Relaxed structures from a DFT study of the Σ51 (117)[1-10] symmetric tilt grain boundary in fcc Cu

They can include metastable forms and reference structures, such as a clean host or a free molecule. Learned potentials proposed many of the starting structures, and made any amorphous part.

One form of the boundary (Cu48), relaxed in r2SCAN:
{"group": "Cmc2_1", "cell": {"a": 2.528, "b": 18.056, "c": 24.555}, "sites": [["Cu", "4a", 0, 0.0481, 0.1065], ["Cu", "4a", 0, 0.054, 0.4493], ["Cu", "4a", 0, 0.0798, 0.2049], ["Cu", "4a", 0, 0.0831, 0.9679], ["Cu", "4a", 0, 0.0941, 0.5956], ["Cu", "4a", 0, 0.1022, 0.7327], ["Cu", "4a", 0, 0.1174, 0.8291], ["Cu", "4a", 0, 0.1459, 0.2893], ["Cu", "4a", 0, 0.1797, 0.1291], ["Cu", "4a", 0, 0.1887, 0.4289], ["Cu", "4a", 0, 0.2238, 0.9896], ["Cu", "4a", 0, 0.2278, 0.5743], ["Cu", "4a", 0, 0.2619, 0.8485], ["Cu", "4a", 0, 0.2912, 0.2704], ["Cu", "4a", 0, 0.2945, 0.7119], ["Cu", "4a", 0, 0.3166, 0.1625], ["Cu", "4a", 0, 0.3276, 0.4085], ["Cu", "4a", 0, 0.3587, 0.0122], ["Cu", "4a", 0, 0.365, 0.5471], ["Cu", "4a", 0, 0.401, 0.8672], ["Cu", "4a", 0, 0.468, 0.3869], ["Cu", "4a", 0, 0.4703, 0.1697], ["Cu", "4a", 0, 0.4928, 0.7835], ["Cu", "4a", 0, 0.494, 0.0298]]}

One form of the boundary (Cu46), relaxed in r2SCAN:
{"group": "Cmcm", "cell": {"a": 2.528, "b": 18.056, "c": 23.422}, "sites": [["Cu", "4c", 0, 0.0653, 0.75], ["Cu", "4c", 0, 0.2745, 0.75], ["Cu", "4c", 0, 0.4289, 0.75], ["Cu", "8f", 0, 0.0254, 0.1636], ["Cu", "8f", 0, 0.0698, 0.0092], ["Cu", "8f", 0, 0.1023, 0.6354], ["Cu", "8f", 0, 0.1587, 0.1795], ["Cu", "8f", 0, 0.2062, 0.033], ["Cu", "8f", 0, 0.2457, 0.6207], ["Cu", "8f", 0, 0.3213, 0.199], ["Cu", "8f", 0, 0.3415, 0.0539], ["Cu", "8f", 0, 0.3841, 0.5953], ["Cu", "8f", 0, 0.483, 0.0737]]}

One form of the boundary (Cu48), relaxed in r2SCAN:
{"group": "P2_1/c", "cell": {"a": 2.528, "b": 24.496, "c": 9.116, "beta": 97.97}, "sites": [["Cu", "4e", 0.0216, 0.5728, 0.0403], ["Cu", "4e", 0.1141, 0.726, 0.1071], ["Cu", "4e", 0.1522, 0.0911, 0.7333], ["Cu", "4e", 0.1764, 0.5527, 0.308], ["Cu", "4e", 0.1954, 0.2302, 0.6734], ["Cu", "4e", 0.2416, 0.1085, 0.0116], ["Cu", "4e", 0.266, 0.6707, 0.6613], ["Cu", "4e", 0.2881, 0.5287, 0.5906], ["Cu", "4e", 0.3059, 0.692, 0.4062], ["Cu", "4e", 0.3322, 0.139, 0.2868], ["Cu", "4e", 0.415, 0.5099, 0.865], ["Cu", "4e", 0.4333, 0.654, 0.9439]]}

The cleaved cell (Cu48), relaxed in r2SCAN:
48
Lattice="2.5284 0 0 1.2642 9.0281 0 0 0 37.5547" pbc="T T F"
Cu 1.896 0.682 7.093
Cu 3.16 7.048 7.472
Cu 1.896 4.738 7.621
Cu 0.632 2.501 8.233
Cu 1.896 8.757 8.898
Cu 1.896 6.326 9.459
Cu 1.896 3.883 9.902
Cu 1.896 1.412 10.307
Cu 3.16 7.948 10.92
Cu 3.16 5.478 11.426
Cu 0.632 2.993 11.871
Cu 0.632 0.501 12.374
Cu 1.896 7.073 12.955
Cu 1.896 4.62 13.394
Cu 1.896 2.079 13.823
Cu 3.16 8.637 14.468
Cu 3.16 6.219 15.002
Cu 0.632 3.645 15.274
Cu 0.632 1.268 15.826
Cu 1.896 7.842 16.634
Cu 1.896 5.049 16.819
Cu 0.632 3.077 17.692
Cu 1.896 0.814 17.867
Cu 3.16 6.378 18.345
Cu 1.896 8.29 19.291
Cu 1.896 4.403 19.595
Cu 0.632 1.896 19.764
Cu 3.16 6.626 20.71
Cu 1.896 0.226 21.208
Cu 1.896 2.737 21.684
Cu 1.896 5.101 22.144
Cu 1.896 7.625 22.648
Cu 0.632 1.117 23.18
Cu 0.632 3.568 23.694
Cu 3.16 6.03 24.13
Cu 3.16 8.534 24.633
Cu 1.896 1.996 25.21
Cu 1.896 4.444 25.685
Cu 1.896 6.922 26.108
Cu 0.632 0.39 26.641
Cu 0.632 2.881 27.275
Cu 3.16 5.346 27.652
Cu 3.16 7.784 28.077
Cu 1.896 1.186 28.663
Cu 1.896 3.972 29.331
Cu 3.16 6.206 29.93
Cu 1.896 8.503 30.07
Cu 0.632 2.149 30.462

The cleaved cell (Cu48), relaxed in r2SCAN:
48
Lattice="2.5284 0 0 1.2642 9.0281 0 0 0 37.5547" pbc="T T F"
Cu 0.632 2.245 7.071
Cu 1.896 8.83 7.503
Cu 1.896 6.382 7.938
Cu 1.896 3.926 8.36
Cu 1.896 1.39 8.973
Cu 3.16 7.925 9.439
Cu 3.16 5.475 9.887
Cu 0.632 3.023 10.402
Cu 0.632 0.474 10.95
Cu 1.896 7.067 11.473
Cu 1.896 4.641 11.897
Cu 1.896 2.085 12.351
Cu 3.16 8.631 13.023
Cu 3.16 6.222 13.529
Cu 0.632 3.663 13.786
Cu 0.632 1.284 14.358
Cu 1.896 7.827 15.183
Cu 1.896 5.056 15.346
Cu 0.632 3.079 16.203
Cu 1.896 0.802 16.382
Cu 3.16 6.357 16.9
Cu 1.896 8.285 17.825
Cu 1.896 4.388 18.147
Cu 0.632 1.88 18.28
Cu 3.16 6.639 19.265
Cu 1.896 0.219 19.736
Cu 1.896 2.728 20.19
Cu 1.896 5.095 20.675
Cu 1.896 7.636 21.217
Cu 0.632 1.106 21.715
Cu 0.632 3.541 22.2
Cu 3.16 6.019 22.664
Cu 3.16 8.559 23.215
Cu 1.896 1.975 23.748
Cu 1.896 4.41 24.17
Cu 1.896 6.944 24.618
Cu 0.632 0.429 25.285
Cu 0.632 2.828 25.803
Cu 3.16 5.341 26.063
Cu 3.16 7.798 26.601
Cu 1.896 1.262 27.497
Cu 1.896 3.901 27.701
Cu 3.16 6.047 28.337
Cu 1.896 8.274 28.66
Cu 0.632 2.657 29.426
Cu 1.896 4.809 30.076
Cu 1.896 0.67 30.153
Cu 3.16 7.076 30.483
